Relaxed structures from a DFT study of interstitial H at the inversion domain boundary of the type IDB* on (10-10) in AlN (P63mc)

They can include metastable forms and reference structures, such as a clean host or a free molecule. Learned potentials proposed many of the starting structures, and made any amorphous part.

A guest at one site (Al168HN168, charge +1), relaxed in r2SCAN:
337
Lattice="9.3213 0 0 0 9.9579 0 0 0 37.7299" pbc="T T T"
N 0 3.025 0.874
N 3.108 3.03 0.868
N 6.212 3.03 0.868
Al 0 4.928 0.856
Al 3.111 4.931 0.854
Al 6.21 4.931 0.854
N 0 8.006 0.87
N 3.106 8.014 0.869
N 6.215 8.014 0.869
Al 0 9.899 0.852
Al 3.111 9.912 0.851
Al 6.209 9.912 0.851
Al 1.556 7.407 1.743
Al 7.765 7.407 1.743
N 1.549 0.54 1.788
N 4.66 0.54 1.768
N 7.772 0.54 1.788
Al 4.66 2.443 1.757
Al 1.56 2.454 1.755
Al 7.76 2.454 1.755
N 1.554 5.515 1.761
N 4.66 5.521 1.764
N 7.766 5.515 1.761
Al 4.66 7.419 1.755
H 0 0.89 3.356
Al 1.679 9.841 3.538
Al 7.641 9.841 3.538
N 1.556 3.042 3.562
N 4.66 3.03 3.556
N 7.765 3.042 3.562
Al 1.566 4.947 3.551
Al 4.66 4.93 3.553
Al 7.755 4.947 3.551
N 1.562 7.986 3.56
N 4.66 8.013 3.558
N 7.759 7.986 3.56
Al 4.66 9.912 3.556
N 0 0.593 4.347
Al 0 7.4 4.443
N 3.124 0.549 4.467
N 6.197 0.549 4.467
Al 3.112 2.453 4.456
Al 6.209 2.453 4.456
Al 0 2.602 4.487
N 0 5.507 4.456
N 3.112 5.518 4.457
N 6.208 5.518 4.457
Al 3.122 7.402 4.46
Al 6.198 7.402 4.46
N 3.107 3.05 6.245
N 6.213 3.05 6.245
N 0 8.048 6.218
N 3.11 8.029 6.242
N 6.211 8.029 6.242
N 0 3.065 6.272
Al 3.11 4.94 6.264
Al 6.211 4.94 6.264
Al 0 4.958 6.278
Al 0 9.913 6.296
Al 3.119 9.915 6.271
Al 6.202 9.915 6.271
N 1.547 0.557 7.094
N 4.66 0.551 7.126
N 7.773 0.557 7.094
Al 1.562 2.48 7.13
Al 4.66 2.472 7.127
Al 7.758 2.48 7.13
N 1.555 5.534 7.117
N 4.66 5.524 7.121
N 7.766 5.534 7.117
Al 1.558 7.448 7.118
Al 4.66 7.442 7.127
Al 7.762 7.448 7.118
Al 1.553 0.649 9.008
Al 7.768 0.649 9.008
Al 4.66 0.652 9.015
N 1.555 2.565 8.992
N 4.66 2.571 8.995
N 7.766 2.565 8.992
Al 1.554 5.633 9.011
Al 4.66 5.626 9.012
Al 7.767 5.633 9.011
N 4.66 7.547 8.993
N 1.551 7.554 8.986
N 7.769 7.554 8.986
N 0 0.063 9.859
N 3.104 0.062 9.862
N 6.216 0.062 9.862
Al 0 3.151 9.868
Al 3.107 3.153 9.871
Al 6.213 3.153 9.871
N 0 5.042 9.863
N 3.105 5.042 9.866
N 6.216 5.042 9.866
Al 0 8.131 9.868
Al 3.107 8.13 9.867
Al 6.214 8.13 9.867
Al 0 0.66 11.672
Al 3.106 0.66 11.673
Al 6.215 0.66 11.673
N 0 2.557 11.655
N 3.106 2.557 11.657
N 6.214 2.557 11.657
Al 0 5.638 11.674
Al 3.106 5.639 11.675
Al 6.214 5.639 11.675
N 0 7.536 11.654
N 3.106 7.536 11.655
N 6.215 7.536 11.655
N 1.552 0.066 12.551
N 4.66 0.066 12.55
N 7.768 0.066 12.551
Al 1.553 3.144 12.563
Al 4.66 3.144 12.563
Al 7.768 3.144 12.563
N 1.553 5.045 12.553
N 4.66 5.045 12.553
N 7.768 5.045 12.553
Al 1.553 8.123 12.562
Al 4.66 8.123 12.561
Al 7.768 8.123 12.562
N 1.553 2.554 14.347
N 4.66 2.553 14.347
N 7.768 2.553 14.347
N 1.553 7.533 14.347
N 4.66 7.533 14.346
N 7.768 7.533 14.347
Al 1.553 0.654 14.357
Al 4.66 0.654 14.357
Al 7.768 0.654 14.357
Al 1.553 5.633 14.358
Al 4.66 5.633 14.358
Al 7.768 5.633 14.358
N 0 0.063 15.244
N 3.107 0.063 15.243
N 6.214 0.063 15.243
N 0 5.042 15.244
N 3.107 5.042 15.244
N 6.214 5.042 15.244
Al 0 3.142 15.253
Al 3.107 3.142 15.252
Al 6.214 3.142 15.252
Al 0 8.121 15.252
Al 3.107 8.121 15.252
Al 6.214 8.121 15.252
Al 0 0.652 17.045
Al 3.107 0.652 17.045
Al 6.214 0.652 17.045
N 0 2.552 17.039
N 3.107 2.552 17.038
N 6.214 2.552 17.038
Al 0 5.631 17.046
Al 3.107 5.631 17.046
Al 6.214 5.631 17.046
N 0 7.531 17.038
N 3.107 7.531 17.038
N 6.214 7.531 17.038
N 1.553 0.062 17.935
N 4.66 0.062 17.935
N 7.767 0.062 17.935
Al 1.553 3.141 17.941
Al 4.66 3.141 17.941
Al 7.767 3.141 17.941
N 1.553 5.041 17.935
N 4.66 5.041 17.935
N 7.767 5.041 17.935
Al 1.553 8.12 17.941
Al 4.66 8.12 17.941
Al 7.767 8.12 17.941
Al 1.553 0.651 19.734
Al 4.66 0.651 19.734
Al 7.767 0.651 19.734
N 1.553 2.551 19.73
N 4.66 2.551 19.73
N 7.767 2.551 19.73
Al 1.553 5.63 19.734
Al 4.66 5.63 19.734
Al 7.767 5.63 19.734
N 1.553 7.53 19.73
N 4.66 7.53 19.73
N 7.767 7.53 19.73
N 0 0.061 20.627
N 3.107 0.061 20.627
N 6.214 0.061 20.627
Al 0 3.141 20.629
Al 3.107 3.141 20.629
Al 6.214 3.141 20.629
N 0 5.04 20.627
N 3.107 5.04 20.627
N 6.214 5.04 20.627
Al 0 8.12 20.628
Al 3.107 8.12 20.628
Al 6.214 8.12 20.628
Al 0 0.65 22.424
Al 3.107 0.65 22.424
Al 6.214 0.65 22.424
N 0 2.551 22.421
N 3.107 2.551 22.421
N 6.214 2.551 22.421
Al 0 5.629 22.424
Al 3.107 5.629 22.424
Al 6.214 5.629 22.424
N 0 7.53 22.421
N 3.107 7.53 22.421
N 6.214 7.53 22.421
N 1.553 0.062 23.318
N 4.66 0.062 23.318
N 7.767 0.062 23.318
Al 1.553 3.144 23.312
Al 4.66 3.144 23.312
Al 7.767 3.144 23.312
N 1.553 5.041 23.318
N 4.66 5.041 23.318
N 7.767 5.041 23.318
Al 1.553 8.123 23.312
Al 4.66 8.123 23.312
Al 7.767 8.123 23.312
Al 1.553 0.655 25.117
Al 4.66 0.655 25.117
Al 7.767 0.655 25.117
N 1.553 2.545 25.11
N 4.66 2.545 25.11
N 7.767 2.545 25.11
Al 1.553 5.634 25.117
Al 4.66 5.634 25.117
Al 7.767 5.634 25.117
N 1.553 7.524 25.11
N 4.66 7.524 25.11
N 7.767 7.524 25.11
N 0 0.073 25.984
N 3.107 0.073 25.984
N 6.214 0.073 25.984
Al 0 3.131 25.975
Al 3.107 3.131 25.975
Al 6.214 3.131 25.975
N 0 5.052 25.984
N 3.107 5.052 25.984
N 6.214 5.052 25.984
Al 0 8.11 25.975
Al 3.107 8.11 25.975
Al 6.214 8.11 25.975
N 0 3.034 27.86
N 3.107 3.034 27.86
N 6.214 3.034 27.86
Al 0 4.954 27.86
Al 3.107 4.954 27.86
Al 6.214 4.954 27.86
N 0 8.013 27.86
N 3.107 8.013 27.86
N 6.214 8.013 27.86
Al 0 9.933 27.86
Al 3.107 9.933 27.86
Al 6.214 9.933 27.86
N 1.553 0.561 28.734
N 4.66 0.561 28.734
N 7.767 0.561 28.734
Al 1.553 2.45 28.717
Al 4.66 2.45 28.718
Al 7.768 2.45 28.717
N 1.553 5.539 28.734
N 4.66 5.539 28.734
N 7.768 5.539 28.734
Al 1.553 7.429 28.717
Al 4.66 7.429 28.718
Al 7.768 7.429 28.717
N 1.553 3.042 30.525
N 4.66 3.042 30.526
N 7.768 3.042 30.525
Al 1.553 4.939 30.522
Al 4.66 4.939 30.523
Al 7.768 4.939 30.522
N 1.553 8.021 30.525
N 4.66 8.021 30.526
N 7.768 8.021 30.525
Al 1.553 9.918 30.523
Al 4.66 9.918 30.523
Al 7.768 9.918 30.523
N 0 0.552 31.422
N 3.107 0.552 31.422
N 6.214 0.552 31.422
Al 0 2.453 31.411
Al 3.107 2.453 31.411
Al 6.214 2.453 31.411
N 0 5.531 31.422
N 3.107 5.531 31.422
N 6.214 5.531 31.422
Al 0 7.431 31.411
Al 3.107 7.432 31.411
Al 6.214 7.432 31.411
N 0 3.039 33.217
N 3.107 3.039 33.217
N 6.214 3.039 33.217
Al 0 4.938 33.206
Al 3.107 4.939 33.206
Al 6.214 4.939 33.206
N 0 8.018 33.217
N 3.107 8.018 33.217
N 6.214 8.018 33.217
Al 0 9.917 33.206
Al 3.107 9.918 33.207
Al 6.214 9.918 33.207
N 1.553 0.549 34.114
N 4.66 0.549 34.114
N 7.768 0.549 34.114
Al 1.553 2.449 34.101
Al 4.66 2.449 34.101
Al 7.768 2.449 34.101
N 1.553 5.527 34.113
N 4.66 5.528 34.113
N 7.768 5.527 34.113
Al 1.553 7.427 34.101
Al 4.66 7.428 34.101
Al 7.768 7.427 34.101
N 1.553 3.035 35.909
N 4.66 3.036 35.907
N 7.768 3.035 35.909
Al 1.554 4.935 35.895
Al 4.66 4.936 35.894
Al 7.767 4.935 35.895
N 1.553 8.014 35.908
N 4.66 8.016 35.908
N 7.768 8.014 35.908
Al 1.553 9.913 35.894
Al 4.66 9.915 35.894
Al 7.768 9.913 35.894
N 0 0.543 36.81
N 3.105 0.546 36.805
N 6.216 0.546 36.805
Al 0 2.444 36.792
Al 3.107 2.446 36.79
Al 6.214 2.446 36.79
N 0 5.521 36.805
N 3.107 5.524 36.804
N 6.214 5.524 36.804
Al 0 7.42 36.789
Al 3.107 7.423 36.79
Al 6.213 7.423 36.79

A guest at one site (Al168HN168, charge +1), relaxed in r2SCAN:
337
Lattice="9.3213 0 0 0 9.9579 0 0 0 37.7299" pbc="T T T"
Al 0 9.905 0.837
Al 3.117 9.91 0.832
Al 6.203 9.91 0.832
N 0 3.032 0.861
N 3.108 3.033 0.863
N 6.213 3.033 0.863
Al 0 4.931 0.851
Al 3.11 4.933 0.851
Al 6.211 4.933 0.851
N 0 8.008 0.863
N 3.105 8.011 0.864
N 6.215 8.011 0.864
N 1.558 0.546 1.736
N 7.762 0.546 1.736
Al 1.554 2.446 1.737
Al 4.66 2.444 1.75
Al 7.767 2.446 1.737
Al 1.552 7.413 1.745
Al 4.66 7.419 1.749
Al 7.768 7.413 1.745
N 4.66 0.541 1.76
N 1.553 5.514 1.767
N 4.66 5.522 1.761
N 7.768 5.514 1.767
Al 1.562 4.914 3.548
Al 4.66 4.935 3.549
Al 7.759 4.914 3.548
Al 1.648 9.912 3.482
Al 4.66 9.91 3.548
Al 7.673 9.912 3.482
N 1.546 3 3.559
N 4.66 3.033 3.554
N 7.774 3 3.559
N 1.543 8.019 3.558
N 4.66 8.011 3.554
N 7.778 8.019 3.558
N 0 0.499 4.432
N 3.103 5.517 4.45
N 6.218 5.517 4.45
Al 0 7.348 4.434
Al 3.109 7.414 4.447
Al 6.212 7.414 4.447
N 3.114 0.546 4.457
N 6.206 0.546 4.456
Al 3.116 2.445 4.453
Al 6.204 2.446 4.453
Al 0 2.485 4.465
N 0 5.481 4.455
H 9.32 9.455 4.646
N 3.108 3.046 6.244
N 6.213 3.046 6.244
N 3.106 8.023 6.237
N 6.215 8.023 6.237
N 0 8.051 6.223
N 0 3.02 6.253
Al 0 4.92 6.271
Al 3.11 4.937 6.258
Al 6.211 4.937 6.258
Al 3.116 9.91 6.264
Al 6.205 9.91 6.264
Al 0 9.923 6.463
N 4.66 0.544 7.122
N 1.577 0.555 7.147
N 7.744 0.555 7.147
Al 1.568 2.478 7.139
Al 4.66 2.466 7.126
Al 7.753 2.478 7.139
N 1.55 5.517 7.116
N 4.66 5.523 7.118
N 7.771 5.517 7.116
Al 1.562 7.433 7.115
Al 4.66 7.441 7.119
Al 7.759 7.433 7.115
Al 4.66 0.648 9.016
Al 1.566 0.664 9.044
Al 7.755 0.664 9.043
N 1.555 2.578 9.004
N 4.66 2.568 8.995
N 7.766 2.578 9.004
Al 1.553 5.627 9.013
Al 4.66 5.629 9.009
Al 7.768 5.627 9.013
N 1.552 7.55 8.984
N 7.769 7.55 8.984
N 4.66 7.55 8.989
N 0 0.065 9.867
N 3.112 0.062 9.879
N 6.209 0.062 9.879
Al 0 3.159 9.88
Al 3.112 3.157 9.877
Al 6.209 3.157 9.877
N 0 5.046 9.87
N 3.108 5.045 9.869
N 6.213 5.045 9.869
Al 0 8.129 9.868
Al 3.107 8.129 9.868
Al 6.214 8.129 9.868
Al 0 0.661 11.684
Al 3.11 0.662 11.686
Al 6.211 0.662 11.686
N 0 2.558 11.663
N 3.108 2.559 11.663
N 6.213 2.559 11.663
Al 0 5.642 11.679
Al 3.107 5.641 11.678
Al 6.214 5.641 11.678
N 0 7.539 11.657
N 3.106 7.538 11.657
N 6.215 7.538 11.657
N 1.554 0.068 12.558
N 4.66 0.066 12.563
N 7.767 0.068 12.558
Al 1.554 3.147 12.568
Al 4.66 3.147 12.57
Al 7.767 3.147 12.568
N 1.553 5.047 12.556
N 4.66 5.047 12.557
N 7.768 5.047 12.556
Al 1.554 8.125 12.565
Al 4.66 8.124 12.565
Al 7.767 8.125 12.565
N 1.553 7.534 14.349
N 4.66 7.534 14.35
N 7.768 7.534 14.349
Al 1.553 0.656 14.364
Al 4.66 0.656 14.366
Al 7.768 0.656 14.364
N 1.553 2.555 14.352
N 4.66 2.555 14.353
N 7.767 2.555 14.352
Al 1.553 5.635 14.362
Al 4.66 5.635 14.362
Al 7.768 5.635 14.362
N 0 0.065 15.248
N 3.106 0.065 15.249
N 6.215 0.065 15.249
N 0 5.044 15.247
N 3.107 5.044 15.247
N 6.214 5.044 15.247
Al 0 3.144 15.257
Al 3.107 3.144 15.257
Al 6.214 3.144 15.257
Al 0 8.123 15.255
Al 3.107 8.123 15.255
Al 6.214 8.123 15.255
Al 0 0.653 17.049
Al 3.107 0.653 17.05
Al 6.214 0.653 17.05
N 0 2.553 17.042
N 3.107 2.553 17.042
N 6.214 2.553 17.042
Al 0 5.632 17.048
Al 3.107 5.632 17.049
Al 6.214 5.632 17.049
N 0 7.532 17.041
N 3.107 7.532 17.041
N 6.214 7.532 17.041
N 1.553 0.063 17.938
N 4.66 0.063 17.938
N 7.768 0.063 17.938
Al 1.553 3.143 17.944
Al 4.66 3.142 17.944
Al 7.768 3.143 17.944
N 1.553 5.042 17.937
N 4.66 5.042 17.937
N 7.768 5.042 17.937
Al 1.553 8.121 17.943
Al 4.66 8.121 17.943
Al 7.768 8.121 17.943
Al 1.553 0.652 19.736
Al 4.66 0.652 19.736
Al 7.768 0.652 19.736
N 1.553 2.552 19.732
N 4.66 2.552 19.732
N 7.768 2.552 19.732
Al 1.553 5.631 19.736
Al 4.66 5.631 19.736
Al 7.768 5.631 19.736
N 1.553 7.531 19.731
N 4.66 7.531 19.731
N 7.768 7.531 19.731
N 0 0.062 20.627
N 3.107 0.062 20.627
N 6.214 0.062 20.627
Al 0 3.142 20.63
Al 3.107 3.142 20.63
Al 6.214 3.142 20.63
N 0 5.041 20.627
N 3.107 5.041 20.627
N 6.214 5.041 20.627
Al 0 8.121 20.63
Al 3.107 8.121 20.63
Al 6.214 8.121 20.63
Al 0 0.651 22.424
Al 3.107 0.651 22.424
Al 6.214 0.651 22.424
N 0 2.552 22.422
N 3.107 2.552 22.422
N 6.214 2.552 22.422
Al 0 5.63 22.424
Al 3.107 5.63 22.424
Al 6.214 5.63 22.424
N 0 7.531 22.421
N 3.107 7.531 22.421
N 6.214 7.531 22.421
N 1.553 0.063 23.317
N 4.66 0.063 23.317
N 7.768 0.063 23.317
Al 1.553 3.145 23.312
Al 4.66 3.145 23.312
Al 7.768 3.145 23.312
N 1.553 5.042 23.317
N 4.66 5.042 23.317
N 7.768 5.042 23.317
Al 1.553 8.124 23.312
Al 4.66 8.124 23.312
Al 7.768 8.124 23.312
Al 1.553 0.656 25.116
Al 4.66 0.656 25.116
Al 7.767 0.656 25.116
N 1.553 2.546 25.108
N 4.66 2.546 25.108
N 7.767 2.546 25.108
Al 1.553 5.635 25.116
Al 4.66 5.635 25.116
Al 7.767 5.635 25.116
N 1.553 7.525 25.108
N 4.66 7.525 25.108
N 7.767 7.525 25.108
N 0 0.073 25.981
N 3.107 0.073 25.981
N 6.214 0.073 25.981
Al 0 3.132 25.974
Al 3.107 3.132 25.974
Al 6.214 3.132 25.974
N 0 5.052 25.981
N 3.107 5.052 25.981
N 6.214 5.052 25.981
Al 0 8.111 25.974
Al 3.107 8.111 25.974
Al 6.214 8.111 25.974
N 0 3.035 27.857
N 3.107 3.035 27.857
N 6.214 3.035 27.857
Al 0 4.955 27.858
Al 3.107 4.955 27.858
Al 6.214 4.955 27.858
N 0 8.014 27.857
N 3.107 8.014 27.857
N 6.214 8.014 27.857
Al 0 9.934 27.857
Al 3.107 9.934 27.857
Al 6.214 9.934 27.857
N 1.553 0.561 28.729
N 4.66 0.561 28.729
N 7.768 0.561 28.729
Al 1.553 2.451 28.714
Al 4.66 2.451 28.714
Al 7.767 2.451 28.714
N 1.553 5.54 28.73
N 4.66 5.54 28.73
N 7.767 5.54 28.73
Al 1.553 7.43 28.714
Al 4.66 7.43 28.714
Al 7.767 7.43 28.714
N 1.553 3.043 30.521
N 4.66 3.043 30.521
N 7.768 3.043 30.521
Al 1.553 4.939 30.519
Al 4.66 4.94 30.519
Al 7.767 4.939 30.519
N 1.553 8.021 30.521
N 4.66 8.021 30.521
N 7.767 8.021 30.521
Al 1.553 9.918 30.518
Al 4.66 9.918 30.518
Al 7.768 9.918 30.518
N 0 0.553 31.416
N 3.107 0.553 31.415
N 6.214 0.553 31.415
Al 0 2.453 31.407
Al 3.107 2.454 31.407
Al 6.214 2.454 31.407
N 0 5.532 31.418
N 3.107 5.532 31.417
N 6.214 5.532 31.417
Al 0 7.432 31.407
Al 3.107 7.432 31.407
Al 6.214 7.432 31.407
N 0 3.04 33.211
N 3.107 3.041 33.211
N 6.214 3.041 33.211
Al 0 4.939 33.202
Al 3.107 4.94 33.202
Al 6.214 4.94 33.202
N 0 8.019 33.212
N 3.107 8.019 33.211
N 6.214 8.019 33.211
Al 0 9.918 33.2
Al 3.106 9.918 33.199
Al 6.214 9.918 33.199
N 1.553 0.55 34.105
N 7.767 0.55 34.105
N 4.66 0.55 34.102
Al 1.553 2.45 34.095
Al 7.767 2.45 34.095
Al 4.66 2.45 34.095
N 1.553 5.529 34.109
N 4.66 5.529 34.108
N 7.768 5.529 34.109
Al 1.553 7.428 34.096
Al 4.66 7.428 34.096
Al 7.767 7.428 34.096
N 1.553 3.036 35.902
N 4.66 3.038 35.901
N 7.767 3.036 35.902
Al 1.553 4.936 35.89
Al 4.66 4.937 35.89
Al 7.767 4.936 35.89
N 1.553 8.015 35.902
N 4.66 8.015 35.902
N 7.767 8.015 35.902
Al 1.554 9.915 35.884
Al 4.66 9.915 35.881
Al 7.767 9.915 35.884
N 0 0.545 36.793
N 3.109 0.547 36.79
N 6.212 0.547 36.79
Al 0 2.445 36.782
Al 3.108 2.448 36.783
Al 6.213 2.448 36.783
N 0 5.524 36.801
N 3.106 5.524 36.8
N 6.214 5.524 36.8
Al 0 7.422 36.783
Al 3.107 7.423 36.785
Al 6.214 7.423 36.785

A guest at one site (Al168HN168, charge +1), relaxed in r2SCAN:
337
Lattice="9.3213 0 0 0 9.9579 0 0 0 37.7299" pbc="T T T"
Al 3.119 4.94 0.849
Al 0.011 9.917 0.84
Al 3.133 9.919 0.832
N 0.005 3.041 0.863
N 3.116 3.04 0.862
N 6.221 3.042 0.863
Al 0.005 4.942 0.85
Al 6.22 4.945 0.853
N 0.01 8.021 0.863
N 3.118 8.021 0.864
N 6.227 8.026 0.872
Al 6.229 9.923 0.859
N 1.57 0.553 1.733
Al 1.562 2.458 1.741
Al 4.668 2.453 1.749
Al 7.772 2.459 1.742
Al 1.563 7.412 1.732
N 4.674 0.552 1.766
N 7.797 0.554 1.787
N 1.561 5.523 1.755
N 4.668 5.53 1.763
N 7.774 5.538 1.762
Al 4.671 7.43 1.753
Al 7.781 7.435 1.751
N 1.553 3.045 3.547
N 7.747 3.051 3.543
Al 1.567 4.951 3.543
Al 7.755 4.958 3.545
N 1.559 7.996 3.547
Al 1.64 9.855 3.451
N 4.66 3.036 3.554
Al 4.664 4.941 3.55
N 4.668 8.024 3.558
N 7.791 8.036 3.571
Al 4.676 9.922 3.553
Al 7.753 9.914 3.551
N 3.096 0.545 4.446
Al 3.11 2.457 4.441
Al 9.296 2.594 4.427
Al 3.121 7.414 4.45
N 0.088 0.592 4.496
N 6.238 0.553 4.465
Al 6.205 2.455 4.452
N 0.001 5.51 4.453
N 3.112 5.523 4.453
N 6.214 5.534 4.455
Al 0.009 7.404 4.45
Al 6.216 7.429 4.454
H 0.916 0.847 5.062
N 3.095 3.039 6.238
N 6.204 3.043 6.242
N 9.307 3.049 6.241
N 3.097 8.018 6.241
N 6.206 8.022 6.247
Al 3.104 4.931 6.257
Al 6.203 4.933 6.259
Al 9.313 4.942 6.27
N 9.307 7.992 6.254
Al 3.102 9.902 6.261
Al 6.191 9.909 6.271
Al 9.259 9.829 6.413
N 1.525 0.543 7.097
N 4.642 0.541 7.117
N 7.732 0.543 7.141
Al 1.543 2.481 7.127
Al 4.649 2.463 7.121
Al 7.752 2.471 7.128
N 1.55 5.506 7.123
N 4.653 5.515 7.119
N 7.755 5.504 7.126
Al 1.558 7.415 7.126
Al 4.651 7.433 7.123
Al 7.74 7.408 7.13
Al 1.544 0.646 9.014
Al 4.648 0.64 9.011
Al 7.745 0.652 9.035
N 1.544 2.56 8.991
N 4.651 2.559 8.991
N 7.758 2.566 8.996
Al 1.546 5.614 9.017
Al 4.651 5.617 9.011
Al 7.757 5.611 9.02
N 1.543 7.537 8.991
N 4.65 7.538 8.992
N 7.756 7.534 8.994
N 3.093 0.053 9.863
N 6.197 0.052 9.873
N 9.31 0.053 9.86
Al 3.1 3.143 9.871
Al 6.201 3.145 9.873
Al 9.312 3.144 9.874
N 3.099 5.031 9.87
N 6.202 5.032 9.872
N 9.314 5.031 9.871
Al 3.097 8.119 9.869
Al 6.202 8.119 9.871
Al 9.31 8.116 9.87
Al 9.313 0.65 11.677
Al 3.097 0.651 11.676
Al 6.202 0.651 11.681
N 3.098 2.548 11.657
N 6.205 2.548 11.659
N 9.313 2.546 11.658
Al 3.099 5.631 11.678
Al 6.205 5.631 11.679
Al 9.313 5.631 11.679
N 3.098 7.528 11.657
N 6.205 7.527 11.659
N 9.313 7.528 11.658
N 1.544 0.057 12.554
N 4.649 0.057 12.556
N 7.759 0.058 12.554
Al 1.546 3.136 12.565
Al 4.652 3.136 12.566
Al 7.759 3.136 12.565
N 1.546 5.037 12.556
N 4.652 5.037 12.557
N 7.76 5.037 12.556
Al 1.545 8.115 12.565
Al 4.651 8.114 12.565
Al 7.759 8.115 12.565
N 1.547 2.547 14.349
N 4.653 2.547 14.35
N 7.761 2.547 14.349
N 1.547 7.526 14.349
N 4.653 7.526 14.35
N 7.761 7.526 14.349
Al 1.546 0.647 14.36
Al 4.652 0.647 14.361
Al 7.761 0.647 14.36
Al 1.547 5.626 14.361
Al 4.653 5.626 14.361
Al 7.761 5.626 14.361
N 3.099 0.057 15.246
N 6.207 0.057 15.245
N 9.314 0.057 15.245
N 3.1 5.036 15.247
N 6.207 5.036 15.246
N 9.315 5.036 15.246
Al 3.1 3.136 15.255
Al 6.207 3.136 15.254
Al 9.315 3.136 15.254
Al 3.1 8.115 15.255
Al 6.207 8.115 15.254
Al 9.315 8.115 15.254
Al 3.102 0.647 17.048
Al 6.209 0.647 17.047
Al 9.316 0.647 17.047
N 3.102 2.547 17.04
N 6.209 2.547 17.04
N 9.316 2.547 17.04
Al 3.102 5.626 17.048
Al 6.209 5.626 17.048
Al 9.316 5.626 17.047
N 3.102 7.526 17.04
N 6.209 7.526 17.04
N 9.316 7.526 17.04
N 1.548 0.057 17.936
N 4.656 0.057 17.936
N 7.763 0.057 17.936
Al 1.549 3.137 17.942
Al 4.656 3.137 17.942
Al 7.763 3.137 17.942
N 1.548 5.036 17.937
N 4.656 5.036 17.937
N 7.763 5.036 17.937
Al 1.549 8.116 17.942
Al 4.656 8.116 17.942
Al 7.763 8.116 17.942
Al 1.55 0.648 19.735
Al 4.657 0.648 19.735
Al 7.764 0.648 19.735
N 1.55 2.548 19.731
N 4.658 2.548 19.731
N 7.765 2.548 19.731
Al 1.55 5.627 19.735
Al 4.657 5.627 19.735
Al 7.764 5.627 19.735
N 1.55 7.527 19.731
N 4.658 7.527 19.731
N 7.765 7.527 19.731
N 3.104 0.059 20.627
N 6.211 0.059 20.627
N 9.318 0.059 20.627
Al 3.104 3.138 20.629
Al 6.211 3.138 20.629
Al 9.318 3.138 20.629
N 3.104 5.038 20.627
N 6.211 5.038 20.627
N 9.318 5.038 20.627
Al 3.104 8.117 20.629
Al 6.211 8.117 20.629
Al 9.318 8.117 20.629
Al 3.106 0.649 22.424
Al 6.213 0.649 22.424
Al 9.32 0.649 22.424
N 3.106 2.55 22.421
N 6.213 2.55 22.421
N 9.32 2.55 22.421
Al 3.106 5.628 22.424
Al 6.213 5.628 22.424
Al 9.32 5.628 22.424
N 3.106 7.529 22.421
N 6.213 7.529 22.421
N 9.32 7.529 22.421
N 1.552 0.062 23.317
N 4.659 0.062 23.317
N 7.767 0.062 23.317
Al 1.553 3.143 23.312
Al 4.66 3.143 23.312
Al 7.767 3.143 23.312
N 1.552 5.041 23.317
N 4.659 5.041 23.317
N 7.767 5.041 23.317
Al 1.553 8.122 23.312
Al 4.66 8.122 23.312
Al 7.767 8.122 23.312
Al 1.554 0.656 25.116
Al 4.661 0.656 25.116
Al 7.768 0.656 25.116
N 1.554 2.546 25.109
N 4.661 2.546 25.109
N 7.769 2.546 25.109
Al 1.554 5.635 25.116
Al 4.661 5.635 25.116
Al 7.768 5.635 25.116
N 1.554 7.525 25.109
N 4.661 7.525 25.109
N 7.769 7.525 25.109
N 0.001 0.074 25.981
N 3.108 0.074 25.981
N 6.215 0.074 25.981
Al 0.001 3.133 25.974
Al 3.108 3.133 25.974
Al 6.215 3.133 25.974
N 0.001 5.053 25.982
N 3.108 5.053 25.982
N 6.215 5.053 25.981
Al 0.001 8.112 25.974
Al 3.108 8.112 25.974
Al 6.215 8.112 25.974
N 0.003 3.037 27.858
N 3.11 3.037 27.858
N 6.218 3.037 27.858
Al 0.003 4.957 27.858
Al 3.11 4.957 27.858
Al 6.217 4.957 27.858
N 0.003 8.016 27.858
N 3.11 8.016 27.858
N 6.218 8.016 27.858
Al 0.003 9.936 27.858
Al 3.11 9.936 27.858
Al 6.217 9.936 27.858
N 1.557 0.564 28.731
N 4.664 0.564 28.73
N 7.771 0.564 28.73
Al 1.557 2.454 28.716
Al 4.664 2.454 28.715
Al 7.771 2.454 28.715
N 1.557 5.543 28.731
N 4.664 5.543 28.731
N 7.771 5.543 28.731
Al 1.557 7.433 28.716
Al 4.664 7.433 28.716
Al 7.771 7.433 28.715
N 1.559 3.047 30.522
N 4.666 3.047 30.522
N 7.773 3.047 30.522
Al 1.558 4.944 30.52
Al 4.665 4.944 30.52
Al 7.773 4.944 30.52
N 1.559 8.026 30.523
N 4.666 8.026 30.522
N 7.773 8.026 30.522
Al 1.559 9.923 30.52
Al 4.666 9.923 30.519
Al 7.773 9.922 30.519
N 0.005 0.557 31.418
N 3.113 0.557 31.418
N 6.22 0.558 31.417
Al 0.005 2.458 31.408
Al 3.112 2.458 31.408
Al 6.22 2.458 31.408
N 0.005 5.536 31.418
N 3.112 5.536 31.419
N 6.219 5.536 31.418
Al 0.005 7.437 31.409
Al 3.113 7.437 31.409
Al 6.22 7.437 31.408
N 0.007 3.046 33.213
N 3.114 3.046 33.213
N 6.221 3.047 33.212
Al 0.006 4.946 33.203
Al 3.114 4.946 33.203
Al 6.221 4.946 33.203
N 0.007 8.025 33.213
N 3.115 8.025 33.214
N 6.221 8.025 33.213
Al 0.007 9.925 33.203
Al 3.115 9.925 33.203
Al 6.222 9.924 33.201
N 1.561 0.557 34.108
N 4.67 0.557 34.109
N 7.774 0.557 34.109
Al 1.56 2.456 34.097
Al 4.668 2.457 34.096
Al 7.774 2.457 34.097
N 1.56 5.535 34.109
N 4.668 5.536 34.109
N 7.774 5.536 34.109
Al 1.561 7.435 34.097
Al 4.669 7.435 34.098
Al 7.774 7.435 34.097
N 1.561 3.044 35.903
N 4.67 3.045 35.902
N 7.775 3.045 35.902
Al 1.561 4.944 35.891
Al 4.67 4.945 35.891
Al 7.774 4.945 35.891
N 1.563 8.024 35.904
N 4.672 8.024 35.905
N 7.776 8.024 35.904
Al 1.563 9.923 35.888
Al 4.675 9.923 35.889
Al 7.776 9.923 35.889
N 0.008 0.555 36.797
N 3.12 0.556 36.791
N 6.228 0.555 36.808
Al 0.007 2.456 36.783
Al 3.117 2.456 36.783
Al 6.222 2.456 36.786
N 0.007 5.533 36.8
N 3.116 5.533 36.799
N 6.222 5.535 36.802
Al 0.008 7.431 36.784
Al 3.118 7.431 36.785
Al 6.224 7.434 36.791
